Relaxed surfaces of Ca3Sc4O8 (R-3m)

Miller indices refer to the conventional cell with roughly a = 6.4 Å, c = 15.7 Å. A slab's termination, or an adsorbate's site, needn't be the most stable one. Unless it was free, the lattice is the bulk crystal's, which may come from another functional.

A (01-12) slab (9 Ca, 24 O and 12 Sc atoms), relaxed in r2SCAN with the first 15 atoms held:
45
Lattice="6.4048 0 0 0 6.4874 0 0 0 26.66" pbc="T T F"
O 4.769 1.446 12.067
O 4.769 5.041 12.067
Sc 3.119 0 12.157
Sc 6.322 0 12.157
O 1.47 1.446 12.247
Ca 6.322 3.244 12.157
O 1.47 5.041 12.247
O 0.005 0 14.28
O 2.985 0 14.369
Sc 1.476 1.622 14.436
Ca 4.679 1.622 14.436
Sc 1.476 4.866 14.436
Ca 4.679 4.866 14.436
O 6.373 3.244 14.503
O 2.948 3.244 14.593
Ca 3.203 0 7.375
O 1.666 1.871 7.612
Sc 0.03 3.244 7.65
O 1.666 4.616 7.612
Sc 3.201 3.244 7.674
O 4.736 1.822 7.757
O 4.736 4.666 7.757
O 3.3 3.244 9.736
O 6.278 3.244 9.774
O 3.276 0 9.865
Ca 1.578 1.604 9.89
Sc 4.766 1.599 9.861
Ca 1.578 4.883 9.89
Sc 4.766 4.888 9.861
O 6.236 0 10.045
Ca 2.972 0 16.687
O 1.484 1.803 16.681
Sc 3.024 3.244 16.733
Sc 6.29 3.244 16.701
O 1.484 4.685 16.681
O 4.599 1.791 16.808
O 4.599 4.696 16.808
Sc 4.68 1.575 18.855
O 3.16 3.244 18.877
O 6.138 3.244 18.86
Sc 4.68 4.913 18.855
O 3.18 0 18.968
O 6.071 0 19.135
Ca 1.411 1.601 19.116
Ca 1.411 4.887 19.116

A (10-11) slab (12 Ca, 32 O and 16 Sc atoms), relaxed in r2SCAN:
60
Lattice="6.4874 0 0 0 11.0453 0 0 0 25.5907" pbc="T T F"
Ca 1.15 4.62 7.295
Ca 1.616 0.98 7.524
Sc 3.182 7.308 7.79
O 1.52 2.767 8.929
O 4.644 8.107 8.923
O 3.212 5.718 9.007
O 1.853 8.14 8.954
O 3.109 0.119 9.114
O 0.126 0.182 9.076
O 0.093 5.5 9.119
O 4.964 2.696 9.176
Ca 0 9.145 9.797
Sc 4.887 0.902 9.932
Ca 3.246 3.693 10.044
Sc 6.477 3.632 10.061
Sc 3.25 9.267 10.086
Sc 4.905 6.385 10.163
Sc 1.651 6.402 10.27
Sc 1.561 0.866 10.402
O 0.057 1.922 11.347
O 3.276 7.445 11.303
O 4.694 10.161 11.29
O 1.462 4.638 11.422
O 5.097 4.667 11.405
O 0.016 7.266 11.413
O 1.824 10.117 11.397
O 3.246 1.72 11.486
Ca 4.909 2.709 12.737
Sc 0.051 5.53 12.793
Ca 1.654 8.273 12.828
Ca 4.898 8.295 12.763
Sc 3.295 11.038 12.798
Ca 1.665 2.814 12.853
O 0.003 3.802 14.104
O 1.853 0.856 14.186
O 4.706 0.885 14.169
O 3.301 3.6 14.243
O 5.067 6.451 14.194
O 3.26 9.302 14.178
O 1.45 6.407 14.3
O 0.032 9.123 14.287
Sc 4.805 4.656 15.188
Sc 4.894 10.166 15.321
Sc 1.661 10.183 15.428
Ca 0.002 1.83 15.547
Sc 3.234 1.891 15.53
Sc 0.007 7.301 15.504
Sc 1.643 4.621 15.659
Ca 3.244 7.422 15.793
O 1.72 2.827 16.415
O 3.336 0.023 16.472
O 3.37 5.341 16.514
O 6.353 5.404 16.477
O 5.097 8.428 16.637
O 6.455 10.85 16.584
O 4.763 2.756 16.662
O 1.4 8.461 16.667
Sc 6.426 9.26 17.801
Ca 4.859 4.543 18.067
Ca 4.394 0.903 18.296

A (02-21) slab (12 Ca, 32 O and 16 Sc atoms), relaxed in r2SCAN with the first 23 atoms held:
60
Lattice="6.4874 0 0 -3.2437 10.5582 0 0 0 26.6674" pbc="T T F"
O 0 0.897 11.163
Sc 0 4.781 11.657
Sc -1.622 10.06 11.657
Sc 1.622 10.06 11.657
O 0 8.665 12.151
O 3.244 8.728 12.368
O 1.446 3.332 12.45
O 5.041 3.332 12.45
Sc 0 1.892 13.039
Ca 3.244 1.892 13.039
Ca -1.622 7.171 13.039
Ca 1.622 7.171 13.039
O 1.446 0.453 13.628
O 5.041 0.453 13.628
O 0 5.614 13.71
O 3.244 5.678 13.927
Sc 1.622 4.283 14.421
Sc 4.866 4.283 14.421
Sc 3.244 9.562 14.421
O 0 2.887 14.916
O 3.244 2.951 15.133
O -1.797 8.113 15.215
O 1.797 8.113 15.215
Ca -1.611 7.941 7.262
Ca 1.611 7.941 7.262
O 3.244 6.539 8.293
O 0 6.543 8.351
Sc 0 10.315 8.863
Sc 1.677 5.276 9.075
Sc 4.81 5.276 9.075
O 3.244 3.974 9.488
O 0 3.984 9.692
O -1.454 9.096 9.697
O 1.454 9.096 9.697
Ca 1.642 2.378 10.125
Ca 4.846 2.378 10.125
Sc 0 7.671 10.233
Ca 3.244 7.762 10.229
O -1.444 6.228 10.881
O 1.444 6.228 10.881
O 3.244 0.802 10.988
Ca 1.613 1.372 15.864
Ca 4.874 1.372 15.864
Sc 3.244 6.759 15.941
Ca 0 6.592 16.131
O 1.836 5.175 16.247
O 4.652 5.175 16.247
O 3.244 10.44 16.318
O 3.244 0.033 16.693
Sc 3.244 3.813 17.155
Sc -1.624 9.1 17.437
Sc 1.624 9.1 17.437
O 3.244 7.863 17.62
O 0 8.018 17.73
O 1.884 2.497 17.839
O 4.603 2.497 17.839
Sc 3.244 0.94 18.514
Ca 0 1.399 18.806
O -1.636 10.451 18.909
O 1.636 10.451 18.909

A (11-23) slab (12 Ca, 32 O and 16 Sc atoms), relaxed in r2SCAN with the first 23 atoms held:
60
Lattice="6.4048 0 0 -3.1192 10.7454 0 0 0 25.9723" pbc="T T F"
Sc 0.083 1.933 10.956
Sc 3.286 1.933 10.956
Sc -1.476 7.306 10.956
Ca 1.726 7.306 10.956
O 1.636 0.585 11.488
O 4.935 0.661 11.651
O 0.032 5.865 11.705
O 3.456 5.903 11.786
Ca 1.726 4.368 12.332
Sc 4.928 4.368 12.332
Ca 3.369 9.741 12.332
O -0.005 2.833 12.878
O 3.42 2.871 12.959
O -1.483 8.075 13.013
O 1.816 8.151 13.176
Ca 1.726 1.431 13.708
Sc 4.928 1.431 13.708
Sc 0.166 6.803 13.708
Sc 3.369 6.803 13.708
O -1.483 5.455 14.24
O 1.816 5.532 14.403
O 3.456 0.028 14.538
O -3.087 10.736 14.456
O 1.772 8.931 7.736
O -1.547 9.044 7.863
Ca 4.811 2.428 7.981
Sc 0.126 7.91 8.214
Sc 3.285 7.749 8.27
Sc 1.626 2.308 8.356
O 1.607 6.559 8.865
O 0.186 0.99 9.014
O -1.424 6.595 9.014
O 3.139 1.005 9.057
Ca 0.088 4.938 9.373
Sc -1.444 10.204 9.508
Ca 1.723 10.263 9.502
O 0.016 8.73 10.13
O 1.64 3.179 10.233
O 3.427 8.724 10.24
O 4.921 3.252 10.406
Ca 3.498 3.895 15.097
Ca -1.38 9.267 15.124
Sc 1.765 9.255 15.134
O 0.283 7.733 15.577
O 3.254 7.724 15.627
O 4.932 2.167 15.683
O 1.807 2.305 15.832
Sc 3.37 1.042 16.541
Sc 1.705 6.262 16.464
Sc 0.127 0.899 16.668
Ca -1.42 6.458 16.711
O 1.751 10.338 16.948
O -1.274 10.443 17.039
O 3.217 4.974 17.082
O 0.315 4.978 17.185
Sc 1.681 3.368 17.577
O 0.208 2.176 18.144
O 3.251 2.263 18.142
Ca 4.963 3.584 18.137
Ca 0.253 9.363 18.404
